Relaxed structures from a DFT study of the reaction O-H* + HfCl4 → O-HfCl3* + HCl (first ligand exchange) on hydroxylated β-Ga2O3(010), with 5.8 terminal OH and 5.8 bridging OH per nm²

They can include metastable forms and reference structures, such as a clean host or a free molecule. Learned potentials proposed many of the starting structures, and made any amorphous part.

A slab (Cl4Ga48H32HfO88), relaxed in r2SCAN+rVV10 with the first 64 atoms held:
173
Lattice="11.595 0 0 -2.9132 11.8541 0 0 0 27.5" pbc="T T F"
H 0.086 2.013 6
H 5.876 2.017 6.003
H 3.481 5.823 6.08
H 9.279 5.826 6.08
H 0.776 6.104 6.14
H 6.575 6.106 6.142
H 3.143 9.469 6.338
H 8.938 9.467 6.337
O 2.661 6.245 6.365
O 8.458 6.245 6.366
O -0.102 5.953 6.536
O 5.697 5.956 6.537
O 2.764 10.25 6.752
O 8.56 10.249 6.751
O -0.211 1.915 6.909
O 5.583 1.913 6.912
H -0.789 7.461 7.334
H 5.008 7.463 7.335
H 4.661 0.448 7.402
H 10.461 0.448 7.402
H -1.98 11.414 7.382
H 3.818 11.414 7.382
H 4.384 3.201 7.571
H 10.173 3.206 7.567
Ga 0.117 4.928 8.009
Ga 5.914 4.929 8.009
Ga 2.827 6.977 7.999
Ga 8.624 6.977 8
O 1.466 0.061 8.066
O 7.263 0.061 8.067
O -1.32 7.886 8.054
O 4.477 7.888 8.054
O 1.3 11.826 8.139
O 7.098 11.827 8.137
O 1.547 3.789 8.156
O 7.344 3.789 8.156
O 4.306 3.982 8.152
O 10.102 3.982 8.155
O 1.374 8.075 8.207
O 7.172 8.075 8.207
Ga 1.709 9.922 8.244
Ga 7.506 9.922 8.243
Ga 1.116 1.959 8.26
Ga 6.912 1.959 8.261
Ga 2.921 4.041 9.534
Ga 8.717 4.042 9.535
Ga 4.236 1.048 9.645
Ga 10.034 1.049 9.644
O 2.686 2.036 9.598
O 8.483 2.036 9.598
O 0.06 5.902 9.586
O 5.857 5.903 9.587
O 2.857 5.961 9.554
O 8.654 5.961 9.555
Ga -0.029 7.827 9.558
Ga 5.768 7.827 9.558
O 0.17 9.835 9.603
O 5.967 9.835 9.604
Ga -1.381 10.825 9.586
Ga 4.416 10.825 9.586
O 2.834 9.941 9.747
O 8.632 9.941 9.747
O 0.026 1.931 9.768
O 5.823 1.93 9.769
O 9.949 3.974 11.047
O -1.29 7.89 11.038
O 4.51 7.876 11.044
O 7.34 3.844 11.13
O 1.54 3.852 11.139
O 4.149 3.987 11.053
Ga -0.037 4.841 11.076
Ga 5.765 4.846 11.083
Ga 2.899 7.005 11.07
Ga 8.7 7.01 11.063
O 1.329 8.017 11.134
O 7.13 8.011 11.143
O 4.27 0.05 11.187
O 10.073 0.045 11.189
Ga 1.326 1.877 11.223
Ga 7.129 1.87 11.212
Ga 1.543 9.993 11.204
Ga 7.345 9.988 11.217
O -1.405 11.821 11.153
O 4.398 11.814 11.152
Ga 8.784 4.041 12.562
Ga 2.984 4.06 12.575
O 0.039 5.906 12.577
O 5.855 5.888 12.6
O 2.808 5.975 12.592
O 8.623 5.957 12.57
Ga -0.122 7.822 12.561
Ga 5.678 7.804 12.575
O 0.085 9.816 12.65
Ga 10.158 1.045 12.74
Ga 4.345 1.074 12.72
O 5.969 1.92 12.738
O 8.582 2.045 12.655
O 2.771 2.071 12.659
O 5.897 9.791 12.653
O 2.701 9.946 12.731
O 8.502 9.945 12.747
Ga -1.488 10.822 12.708
Ga 4.326 10.793 12.692
O 0.167 1.923 12.752
O 4.26 4.007 14.019
O 10.091 4.013 14.012
O -1.427 7.849 14.01
O 4.404 7.854 14.016
O 7.446 3.913 14.137
Ga 0.069 4.926 14.117
Ga 5.861 4.866 14.133
Ga 8.594 6.938 14.111
Ga 2.802 6.997 14.127
O 1.219 7.95 14.134
O 1.487 -0.001 14.248
Ga 7.231 1.886 14.219
O 1.606 3.919 14.195
O 7.059 7.944 14.192
Ga 1.438 9.973 14.214
O 4.382 11.805 14.244
O 10.097 0.01 14.273
O 4.287 0.055 14.262
Ga 1.413 1.924 14.261
Ga 7.258 9.938 14.261
Ga 8.98 3.979 15.511
Ga -0.317 7.885 15.51
O 5.871 2.064 15.614
O 8.579 2.146 15.602
O 2.796 2.179 15.626
Ga 3.186 4.038 15.568
O 2.798 5.938 15.642
O 5.868 5.926 15.647
O 8.623 5.869 15.648
Ga 5.477 7.826 15.565
O 0.089 9.714 15.601
O 5.871 9.682 15.621
O 2.798 9.795 15.607
O 0.048 1.929 15.719
O 0.044 5.996 15.654
O 8.625 9.933 15.709
Ga 10.01 1.014 15.818
Ga 4.28 1.123 15.766
Ga 4.388 10.739 15.75
Ga -1.339 10.851 15.794
H -0.09 2.758 16.225
H 8.757 9.111 16.227
H -0.41 5.492 16.372
H 5.362 5.455 16.373
H 3.303 6.415 16.367
H 9.074 6.377 16.365
H 6.274 2.19 16.502
H 2.398 9.669 16.496
O 10.298 4.043 16.864
O -1.636 7.82 16.862
O 4.267 4.336 17.013
O 4.39 7.525 17.006
O 9.766 0.223 17.417
O 4.379 0.259 17.369
H 1.368 0.701 17.404
O 4.288 11.602 17.355
O -1.118 11.692 17.373
H 3.434 0.025 17.604
H 4.568 3.631 17.598
H 4.089 8.23 17.592
H 7.377 11.281 17.554
H 5.234 11.829 17.599
H 10.013 3.837 17.76
H -1.349 8.004 17.762
Cl 6.353 2.402 18.645
Cl 2.314 9.456 18.641
Hf 5.797 0 18.998
Cl 4.03 0.398 20.493
Cl 4.666 11.451 20.473

A slab (Cl4Ga48H32HfO88), relaxed in r2SCAN+rVV10 with the first 64 atoms held:
173
Lattice="11.595 0 0 -2.9132 11.8541 0 0 0 27.5" pbc="T T F"
H 0.086 2.013 6
H 5.876 2.017 6.003
H 3.481 5.823 6.08
H 9.279 5.826 6.08
H 0.776 6.104 6.14
H 6.575 6.106 6.142
H 3.143 9.469 6.338
H 8.938 9.467 6.337
O 2.661 6.245 6.365
O 8.458 6.245 6.366
O -0.102 5.953 6.536
O 5.697 5.956 6.537
O 2.764 10.25 6.752
O 8.56 10.249 6.751
O -0.211 1.915 6.909
O 5.583 1.913 6.912
H -0.789 7.461 7.334
H 5.008 7.463 7.335
H 4.661 0.448 7.402
H 10.461 0.448 7.402
H -1.98 11.414 7.382
H 3.818 11.414 7.382
H 4.384 3.201 7.571
H 10.173 3.206 7.567
Ga 0.117 4.928 8.009
Ga 5.914 4.929 8.009
Ga 2.827 6.977 7.999
Ga 8.624 6.977 8
O 1.466 0.061 8.066
O 7.263 0.061 8.067
O -1.32 7.886 8.054
O 4.477 7.888 8.054
O 1.3 11.826 8.139
O 7.098 11.827 8.137
O 1.547 3.789 8.156
O 7.344 3.789 8.156
O 4.306 3.982 8.152
O 10.102 3.982 8.155
O 1.374 8.075 8.207
O 7.172 8.075 8.207
Ga 1.709 9.922 8.244
Ga 7.506 9.922 8.243
Ga 1.116 1.959 8.26
Ga 6.912 1.959 8.261
Ga 2.921 4.041 9.534
Ga 8.717 4.042 9.535
Ga 4.236 1.048 9.645
Ga 10.034 1.049 9.644
O 2.686 2.036 9.598
O 8.483 2.036 9.598
O 0.06 5.902 9.586
O 5.857 5.903 9.587
O 2.857 5.961 9.554
O 8.654 5.961 9.555
Ga -0.029 7.827 9.558
Ga 5.768 7.827 9.558
O 0.17 9.835 9.603
O 5.967 9.835 9.604
Ga -1.381 10.825 9.586
Ga 4.416 10.825 9.586
O 2.834 9.941 9.747
O 8.632 9.941 9.747
O 0.026 1.931 9.768
O 5.823 1.93 9.769
O 4.148 3.981 11.046
O -1.291 7.879 11.046
O 4.508 7.882 11.043
O 1.542 3.846 11.133
O 7.342 3.849 11.135
O 9.946 3.978 11.051
Ga -0.035 4.837 11.069
Ga 5.762 4.837 11.069
Ga 2.899 7.005 11.073
Ga 8.698 6.998 11.081
O 1.327 8.012 11.138
O 7.133 8.014 11.143
O 4.4 11.819 11.145
O 4.274 0.048 11.192
O 10.072 0.048 11.189
Ga 1.332 1.869 11.22
Ga 7.129 1.873 11.21
Ga 1.542 9.99 11.206
Ga 7.35 9.991 11.215
O -1.401 11.814 11.155
Ga 8.788 4.048 12.57
Ga 2.982 4.051 12.563
O 0.034 5.891 12.575
O 5.862 5.899 12.568
O 2.815 5.97 12.594
O 8.62 5.965 12.608
Ga -0.125 7.809 12.575
Ga 5.68 7.814 12.569
Ga 4.353 1.059 12.74
Ga 10.154 1.058 12.737
O 0.175 1.915 12.744
O 5.965 1.925 12.724
O 2.779 2.055 12.66
O 8.576 2.056 12.658
O 0.09 9.804 12.652
O 5.893 9.799 12.653
O 2.699 9.945 12.733
O 8.507 9.95 12.749
Ga -1.477 10.819 12.714
Ga 4.319 10.797 12.678
O 4.286 4.016 13.991
O 10.079 3.98 14.021
O 4.407 7.84 14.021
O -1.408 7.853 14.036
Ga 0.069 4.878 14.094
Ga 5.88 4.886 14.088
Ga 2.811 6.969 14.143
Ga 7.215 1.901 14.216
O 1.635 3.912 14.159
O 7.443 3.9 14.172
Ga 8.605 6.961 14.159
O 1.239 7.934 14.15
O 7.058 7.964 14.178
Ga 1.428 9.955 14.22
Ga 7.258 9.958 14.245
O 4.359 11.827 14.217
O 4.285 0.036 14.288
O 10.063 0.031 14.265
Ga 1.42 1.902 14.256
O -1.421 11.828 14.268
Ga 3.21 4.018 15.521
Ga 8.991 3.974 15.541
Ga -0.285 7.844 15.547
Ga 5.508 7.845 15.549
O 0.031 1.974 15.641
O 5.828 2.017 15.592
O 2.783 2.181 15.627
O 0.103 5.938 15.61
O 5.938 5.955 15.591
O 0.074 9.694 15.6
O 5.854 9.706 15.63
O 2.811 9.789 15.604
O 8.556 2.117 15.663
O 2.861 5.903 15.679
O 8.667 5.877 15.683
O 8.558 9.91 15.748
Ga 4.381 10.768 15.72
Ga 10.033 1.023 15.829
Ga 4.238 1.084 15.809
Ga -1.381 10.793 15.81
H -0.033 2.747 16.235
H 5.745 2.815 16.162
H 5.499 5.47 16.334
H -0.341 5.47 16.353
H 3.41 6.4 16.37
H 9.171 6.377 16.386
H 2.426 9.671 16.501
H 8.03 10.294 16.487
O 4.578 4.066 16.798
H 7.366 0.945 16.92
O 10.305 4 16.885
O -1.338 7.508 17.024
O 4.465 7.46 17.012
O 7.167 0.026 17.182
O 7.387 11.851 17.291
O -1.122 11.56 17.418
O 4.344 0.328 17.474
H -1.565 8.246 17.596
H 4.137 8.162 17.59
H 3.413 0.074 17.724
H 4.449 3.823 17.721
H 1.019 0.178 17.752
H 10 3.968 17.797
H 6.646 11.773 17.906
Cl 2.581 9.527 18.585
Cl 6.448 2.461 18.805
Hf 5.905 0.094 18.999
Cl 4.94 11.441 20.248
Cl 4.256 0.311 20.645

A slab (Cl4Ga48H32HfO88), relaxed in r2SCAN+rVV10 with the first 64 atoms held:
173
Lattice="11.595 0 0 -2.9132 11.8541 0 0 0 27.5" pbc="T T F"
H 0.086 2.013 6
H 5.876 2.017 6.003
H 3.481 5.823 6.08
H 9.279 5.826 6.08
H 0.776 6.104 6.14
H 6.575 6.106 6.142
H 3.143 9.469 6.338
H 8.938 9.467 6.337
O 2.661 6.245 6.365
O 8.458 6.245 6.366
O -0.102 5.953 6.536
O 5.697 5.956 6.537
O 2.764 10.25 6.752
O 8.56 10.249 6.751
O -0.211 1.915 6.909
O 5.583 1.913 6.912
H -0.789 7.461 7.334
H 5.008 7.463 7.335
H 4.661 0.448 7.402
H 10.461 0.448 7.402
H -1.98 11.414 7.382
H 3.818 11.414 7.382
H 4.384 3.201 7.571
H 10.173 3.206 7.567
Ga 0.117 4.928 8.009
Ga 5.914 4.929 8.009
Ga 2.827 6.977 7.999
Ga 8.624 6.977 8
O 1.466 0.061 8.066
O 7.263 0.061 8.067
O -1.32 7.886 8.054
O 4.477 7.888 8.054
O 1.3 11.826 8.139
O 7.098 11.827 8.137
O 1.547 3.789 8.156
O 7.344 3.789 8.156
O 4.306 3.982 8.152
O 10.102 3.982 8.155
O 1.374 8.075 8.207
O 7.172 8.075 8.207
Ga 1.709 9.922 8.244
Ga 7.506 9.922 8.243
Ga 1.116 1.959 8.26
Ga 6.912 1.959 8.261
Ga 2.921 4.041 9.534
Ga 8.717 4.042 9.535
Ga 4.236 1.048 9.645
Ga 10.034 1.049 9.644
O 2.686 2.036 9.598
O 8.483 2.036 9.598
O 0.06 5.902 9.586
O 5.857 5.903 9.587
O 2.857 5.961 9.554
O 8.654 5.961 9.555
Ga -0.029 7.827 9.558
Ga 5.768 7.827 9.558
O 0.17 9.835 9.603
O 5.967 9.835 9.604
Ga -1.381 10.825 9.586
Ga 4.416 10.825 9.586
O 2.834 9.941 9.747
O 8.632 9.941 9.747
O 0.026 1.931 9.768
O 5.823 1.93 9.769
O -1.288 7.882 11.046
O 4.509 7.88 11.044
O 1.54 3.847 11.13
O 7.337 3.85 11.137
O 4.149 3.98 11.053
O 9.945 3.977 11.053
Ga -0.037 4.838 11.067
Ga 5.76 4.841 11.074
Ga 2.902 7.003 11.071
Ga 8.697 7.007 11.063
O 1.334 8.012 11.141
O 7.128 8.015 11.137
O 4.273 0.048 11.187
O 10.077 0.048 11.189
Ga 1.327 1.871 11.218
Ga 7.125 1.869 11.223
Ga 1.551 9.994 11.216
Ga 7.346 9.992 11.212
O -1.407 11.816 11.156
O 4.398 11.815 11.156
Ga 2.983 4.045 12.57
Ga 8.771 4.044 12.566
O 0.037 5.889 12.576
O 5.849 5.899 12.579
O 2.813 5.963 12.587
O 8.623 5.969 12.581
Ga -0.11 7.813 12.564
Ga 5.674 7.819 12.572
O 0.097 9.798 12.644
O 5.888 9.809 12.647
Ga 4.353 1.064 12.731
Ga 10.144 1.065 12.731
O 0.16 1.94 12.747
O 5.97 1.916 12.747
O 2.774 2.056 12.653
O 8.569 2.058 12.656
O 8.508 9.925 12.743
O 2.709 9.953 12.748
Ga -1.475 10.802 12.704
Ga 4.321 10.821 12.716
O 4.275 4.021 14.023
O 10.048 3.999 14.033
O -1.373 7.848 14.048
O 4.392 7.84 14.027
O 1.642 3.9 14.149
Ga 0.064 4.828 14.071
Ga 5.866 4.898 14.106
Ga 2.811 6.952 14.133
Ga 8.606 7.023 14.086
O 7.032 7.96 14.145
Ga 1.42 1.888 14.236
O 7.404 3.886 14.178
O 1.275 7.968 14.161
Ga 1.454 9.982 14.241
Ga 7.23 9.963 14.228
O -1.438 11.819 14.249
O 4.261 0.048 14.259
O 10.087 0.037 14.259
Ga 7.208 1.884 14.27
O 4.376 11.824 14.271
Ga 3.189 3.996 15.548
Ga 8.931 4.015 15.525
O 0.031 5.917 15.549
Ga -0.208 7.836 15.512
O 2.764 2.16 15.638
O 8.617 2.158 15.623
O 8.678 5.924 15.562
O 5.926 5.961 15.631
Ga 5.484 7.857 15.558
O 0.037 9.702 15.581
O 5.845 9.695 15.599
O 5.821 1.96 15.662
O 0.049 2.052 15.674
O 2.804 5.892 15.673
O 8.56 9.816 15.704
Ga 4.202 1.031 15.835
Ga 10.051 1.035 15.824
O 2.738 9.925 15.751
Ga -1.422 10.787 15.796
Ga 4.398 10.808 15.831
H 5.768 2.736 16.252
H 0.554 5.601 16.319
H 5.456 5.482 16.358
H 8.248 6.255 16.383
H 3.317 6.403 16.375
H 0.568 1.987 16.491
H 8.029 10.116 16.47
H 2.203 10.337 16.474
O 4.52 4.048 16.871
O 4.371 7.492 16.99
O 10.296 0.037 17.303
O 9.625 4.257 17.264
O -0.754 7.569 17.295
O 1.491 11.826 17.278
O 4.618 11.576 17.435
O -1.33 11.669 17.36
H 4.085 8.216 17.552
H 0.633 11.702 17.718
H 6.516 11.737 17.72
H 6.732 0.153 17.759
H 9.542 3.476 17.827
H 4.218 4.11 17.783
H -0.729 8.368 17.838
H -2.205 11.745 17.77
Cl 0.955 4.968 18.224
Cl 7.995 6.785 18.342
Hf -1.327 5.891 18.652
Cl 9.717 4.249 20.261
Cl -0.692 7.462 20.294

A slab (Cl4Ga48H32HfO88), relaxed in r2SCAN+rVV10 with the first 64 atoms held:
173
Lattice="11.595 0 0 -2.9132 11.8541 0 0 0 27.5" pbc="T T F"
H 0.086 2.013 6
H 5.876 2.017 6.003
H 3.481 5.823 6.08
H 9.279 5.826 6.08
H 0.776 6.104 6.14
H 6.575 6.106 6.142
H 3.143 9.469 6.338
H 8.938 9.467 6.337
O 2.661 6.245 6.366
O 8.458 6.245 6.366
O -0.102 5.953 6.536
O 5.697 5.956 6.538
O 2.764 10.25 6.752
O 8.56 10.249 6.75
O -0.211 1.915 6.909
O 5.583 1.913 6.912
H -0.789 7.461 7.334
H 5.008 7.463 7.335
H 4.661 0.448 7.402
H 10.461 0.448 7.402
H -1.98 11.414 7.382
H 3.818 11.414 7.382
H 4.384 3.201 7.571
H 10.173 3.206 7.567
Ga 0.117 4.928 8.009
Ga 5.914 4.929 8.009
Ga 2.827 6.977 7.999
Ga 8.624 6.977 8
O 1.466 0.061 8.066
O 7.262 0.062 8.067
O -1.32 7.886 8.054
O 4.476 7.888 8.054
O 1.3 11.826 8.138
O 7.098 11.827 8.137
O 1.547 3.789 8.156
O 7.344 3.789 8.156
O 4.306 3.982 8.152
O 10.102 3.982 8.155
O 1.374 8.075 8.206
O 7.172 8.075 8.206
Ga 1.709 9.922 8.244
Ga 7.506 9.922 8.244
Ga 1.116 1.959 8.26
Ga 6.912 1.959 8.261
Ga 2.921 4.041 9.534
Ga 8.717 4.042 9.535
Ga 4.236 1.048 9.644
Ga 10.034 1.049 9.644
O 2.686 2.036 9.598
O 8.483 2.036 9.598
O 0.06 5.902 9.586
O 5.857 5.903 9.587
O 2.857 5.961 9.554
O 8.654 5.961 9.554
Ga -0.03 7.827 9.558
Ga 5.768 7.827 9.558
O 0.17 9.834 9.603
O 5.967 9.835 9.604
Ga -1.381 10.825 9.586
Ga 4.416 10.825 9.586
O 2.834 9.941 9.747
O 8.632 9.941 9.747
O 0.026 1.931 9.768
O 5.823 1.93 9.769
O 4.149 3.981 11.046
O -1.291 7.879 11.046
O 4.508 7.882 11.043
O 1.542 3.846 11.133
O 7.343 3.849 11.135
O 9.947 3.979 11.051
Ga -0.035 4.837 11.069
Ga 5.762 4.837 11.069
Ga 2.899 7.005 11.073
Ga 8.698 6.998 11.08
O 1.327 8.012 11.138
O 7.133 8.014 11.142
O 4.4 11.819 11.145
O 4.274 0.048 11.192
O 10.073 0.048 11.189
Ga 1.332 1.869 11.22
Ga 7.129 1.873 11.209
Ga 1.542 9.99 11.206
Ga 7.35 9.991 11.216
O -1.4 11.814 11.155
Ga 8.788 4.048 12.57
Ga 2.982 4.051 12.563
O 0.034 5.891 12.575
O 5.863 5.899 12.568
O 2.815 5.97 12.593
O 8.62 5.964 12.608
Ga -0.125 7.81 12.575
Ga 5.681 7.814 12.569
Ga 4.353 1.059 12.74
Ga 10.154 1.058 12.737
O 0.175 1.914 12.744
O 5.965 1.925 12.724
O 2.779 2.055 12.66
O 8.576 2.056 12.658
O 0.09 9.805 12.652
O 5.894 9.798 12.653
O 2.7 9.945 12.734
O 8.507 9.95 12.75
Ga -1.477 10.819 12.714
Ga 4.319 10.797 12.677
O 4.285 4.016 13.991
O 10.079 3.98 14.021
O 4.408 7.841 14.021
O -1.407 7.853 14.036
Ga 0.069 4.878 14.094
Ga 5.88 4.886 14.089
Ga 2.811 6.969 14.143
Ga 7.215 1.901 14.215
O 1.635 3.913 14.159
O 7.444 3.9 14.172
Ga 8.606 6.961 14.159
O 1.239 7.934 14.151
O 7.059 7.964 14.178
Ga 1.429 9.955 14.22
Ga 7.258 9.958 14.246
O 4.36 11.826 14.216
O 4.285 0.036 14.289
O 10.063 0.031 14.266
Ga 1.421 1.902 14.256
O -1.421 11.828 14.268
Ga 3.209 4.018 15.521
Ga 8.991 3.974 15.541
Ga -0.285 7.844 15.548
Ga 5.509 7.845 15.549
O 0.031 1.975 15.641
O 5.828 2.018 15.589
O 2.783 2.181 15.627
O 0.102 5.938 15.61
O 5.937 5.954 15.591
O 0.074 9.694 15.6
O 5.855 9.706 15.63
O 2.812 9.791 15.605
O 8.556 2.116 15.663
O 2.86 5.904 15.678
O 8.667 5.876 15.683
O 8.559 9.91 15.748
Ga 4.382 10.769 15.72
Ga 10.034 1.022 15.83
Ga 4.239 1.085 15.81
Ga -1.38 10.794 15.811
H -0.032 2.747 16.235
H 5.75 2.813 16.164
H 5.498 5.47 16.334
H -0.342 5.47 16.353
H 3.408 6.399 16.37
H 9.172 6.377 16.386
H 2.429 9.672 16.503
H 8.031 10.294 16.487
O 4.576 4.068 16.799
H 7.375 0.949 16.913
O 10.304 4 16.886
O -1.338 7.507 17.025
O 4.466 7.461 17.012
O 7.173 0.031 17.179
O 7.389 11.851 17.291
O -1.119 11.562 17.418
O 4.35 0.33 17.475
H -1.574 8.248 17.589
H 4.142 8.163 17.591
H 3.421 0.076 17.728
H 4.446 3.826 17.722
H 1.022 0.18 17.752
H 9.998 3.968 17.797
H 6.65 11.774 17.908
Cl 2.598 9.537 18.589
Cl 6.458 2.472 18.797
Hf 5.916 0.106 18.998
Cl 4.954 11.46 20.245
Cl 4.269 0.324 20.645

A slab (Cl3Ga48H31HfO88), relaxed in r2SCAN+rVV10 with the first 64 atoms held:
171
Lattice="11.595 0 0 -2.9132 11.8541 0 0 0 27.5" pbc="T T F"
H 0.086 2.013 6
H 5.876 2.017 6.003
H 3.481 5.823 6.08
H 9.279 5.826 6.08
H 0.776 6.104 6.14
H 6.575 6.106 6.142
H 3.143 9.469 6.338
H 8.938 9.467 6.337
O 2.661 6.245 6.365
O 8.458 6.245 6.366
O -0.102 5.953 6.536
O 5.697 5.956 6.537
O 2.764 10.25 6.752
O 8.56 10.249 6.751
O -0.211 1.915 6.909
O 5.583 1.913 6.912
H -0.789 7.461 7.334
H 5.008 7.463 7.335
H 4.661 0.448 7.402
H 10.461 0.448 7.402
H -1.98 11.414 7.382
H 3.818 11.414 7.382
H 4.384 3.201 7.571
H 10.173 3.206 7.567
Ga 0.117 4.928 8.009
Ga 5.914 4.929 8.009
Ga 2.827 6.977 7.999
Ga 8.624 6.977 8
O 1.466 0.061 8.066
O 7.263 0.061 8.067
O -1.32 7.886 8.054
O 4.477 7.888 8.054
O 1.3 11.826 8.139
O 7.098 11.827 8.137
O 1.547 3.789 8.156
O 7.344 3.789 8.156
O 4.306 3.982 8.152
O 10.102 3.982 8.155
O 1.374 8.075 8.207
O 7.172 8.075 8.207
Ga 1.709 9.922 8.244
Ga 7.506 9.922 8.243
Ga 1.116 1.959 8.26
Ga 6.912 1.959 8.261
Ga 2.921 4.041 9.534
Ga 8.717 4.042 9.535
Ga 4.236 1.048 9.645
Ga 10.034 1.049 9.644
O 2.686 2.036 9.598
O 8.483 2.036 9.598
O 0.06 5.902 9.586
O 5.857 5.903 9.587
O 2.857 5.961 9.554
O 8.654 5.961 9.555
Ga -0.029 7.827 9.558
Ga 5.768 7.827 9.558
O 0.17 9.835 9.603
O 5.967 9.835 9.604
Ga -1.381 10.825 9.586
Ga 4.416 10.825 9.586
O 2.834 9.941 9.747
O 8.632 9.941 9.747
O 0.026 1.931 9.768
O 5.823 1.93 9.769
O 4.154 3.984 11.05
O -1.291 7.883 11.038
O 4.504 7.879 11.041
O 1.541 3.848 11.133
O 7.339 3.85 11.136
O 9.943 3.98 11.056
Ga -0.04 4.838 11.072
Ga 5.766 4.848 11.087
Ga 2.894 7.008 11.059
Ga 8.699 7.002 11.072
O 1.328 8.017 11.136
O 7.129 8.01 11.136
O 10.073 0.048 11.188
O 4.276 0.051 11.189
Ga 1.326 1.871 11.222
Ga 7.126 1.873 11.218
Ga 1.545 9.995 11.211
Ga 7.349 9.994 11.212
O -1.403 11.818 11.155
O 4.395 11.814 11.156
Ga 2.985 4.044 12.556
Ga 8.779 4.046 12.583
O 0.043 5.9 12.573
O 5.84 5.895 12.604
O 2.814 5.963 12.574
O 8.615 5.964 12.588
Ga -0.127 7.823 12.565
Ga 5.681 7.809 12.552
O 0.091 9.816 12.641
O 5.893 9.789 12.647
Ga 4.351 1.067 12.732
Ga 10.15 1.064 12.733
O 0.171 1.921 12.746
O 5.968 1.926 12.746
O 2.777 2.066 12.665
O 8.57 2.055 12.651
O 2.706 9.938 12.743
O 8.509 9.941 12.741
Ga -1.478 10.821 12.715
Ga 4.324 10.801 12.704
O 4.276 4.025 14.022
O 10.058 4.005 14.032
O -1.415 7.869 14.011
O 4.39 7.85 14.025
Ga 0.046 4.887 14.095
Ga 5.877 4.89 14.149
Ga 2.787 6.998 14.084
Ga 8.616 6.951 14.136
O 1.234 7.966 14.136
O 10.067 0.02 14.246
Ga 7.228 1.885 14.232
O 1.612 3.903 14.17
O 7.432 3.914 14.173
O 7.059 7.946 14.153
Ga 1.435 9.973 14.225
Ga 7.257 9.962 14.233
O 4.279 0.051 14.265
Ga 1.403 1.893 14.27
O -1.424 11.831 14.267
O 4.37 11.808 14.254
Ga 3.147 4.018 15.487
Ga 5.564 7.842 15.475
Ga -0.31 7.863 15.531
O 5.84 2.038 15.634
O 8.592 2.127 15.597
O 2.809 2.185 15.648
Ga 8.963 3.984 15.585
O 2.781 5.907 15.595
O 0.099 5.97 15.594
O 0.052 9.707 15.586
O 5.834 9.675 15.6
O 0.034 1.953 15.658
O 5.824 5.931 15.679
O 8.658 5.896 15.666
O 2.748 9.854 15.725
O 8.55 9.89 15.731
Ga 10.02 1.004 15.821
Ga 4.249 1.054 15.824
Ga -1.4 10.807 15.82
Ga 4.387 10.789 15.803
H -0.087 2.762 16.201
H -0.357 5.479 16.32
H 3.198 6.384 16.339
H 9.165 6.407 16.367
H 6.294 2.224 16.471
H 2.216 10.237 16.456
H 8.014 10.257 16.474
O 10.396 4.023 16.827
O -1.336 7.499 17.018
O 4.161 4.251 17.118
O 4.468 7.421 17.072
O 4.481 0.049 17.304
O 7.319 11.816 17.275
O -1.2 11.57 17.431
O 4.508 11.583 17.409
H -1.768 8.229 17.47
H 0.892 0.117 17.742
H 10.117 4.041 17.747
Hf 5.674 5.7 17.7
H 4.29 8.113 17.719
H 0.692 11.742 17.701
H 6.461 11.681 17.71
H 3.635 11.815 17.757
H 3.807 3.762 17.871
Cl 7.304 3.887 17.874
Cl 7.268 7.428 18.217
Cl 4.552 5.637 19.795
